Relaxed structures: ZrS2 on PtSSe

In the stack, the two sheets are strained by up to about 3% to share a cell.

The stack (Pt7S21Se7Zr7), relaxed in r2SCAN+rVV10:
42
Lattice="9.6371 0 0 -4.8186 8.346 0 0 0 22.8317" pbc="T T F"
S 4.13 0.795 7.016
S 0.69 1.986 7.019
S 6.884 3.179 7.016
S 3.442 4.373 7.017
S 0 5.564 7.019
S -3.443 6.756 7.019
S 2.753 7.949 7.018
Pt -0.001 0 8.226
Pt 6.194 1.192 8.226
Pt 2.754 2.386 8.226
Pt -0.688 3.577 8.227
Pt 5.508 4.768 8.226
Pt 2.064 5.961 8.227
Pt -1.376 7.153 8.226
Se 2.064 0.401 9.551
Se 8.255 1.588 9.556
Se 4.82 2.782 9.561
Se 1.376 3.974 9.561
Se -2.062 5.168 9.558
Se 4.132 6.355 9.551
Se 0.688 7.552 9.561
S 5.818 0.965 12.926
S -0.376 2.159 12.932
S 3.063 3.35 12.927
S 6.504 4.541 12.931
S 0.309 5.733 12.927
S 3.75 6.93 12.939
S -2.442 8.114 12.939
Zr 0.309 0.17 14.389
Zr 3.752 1.362 14.391
Zr 7.193 2.555 14.392
Zr 0.999 3.747 14.394
Zr 4.441 4.939 14.391
Zr -1.755 6.131 14.392
Zr 1.688 7.326 14.391
S 7.881 0.569 15.847
S 1.687 1.76 15.847
S 5.128 2.952 15.847
S -1.067 4.144 15.848
S 2.375 5.335 15.847
S 5.817 6.528 15.847
S -0.377 7.722 15.848
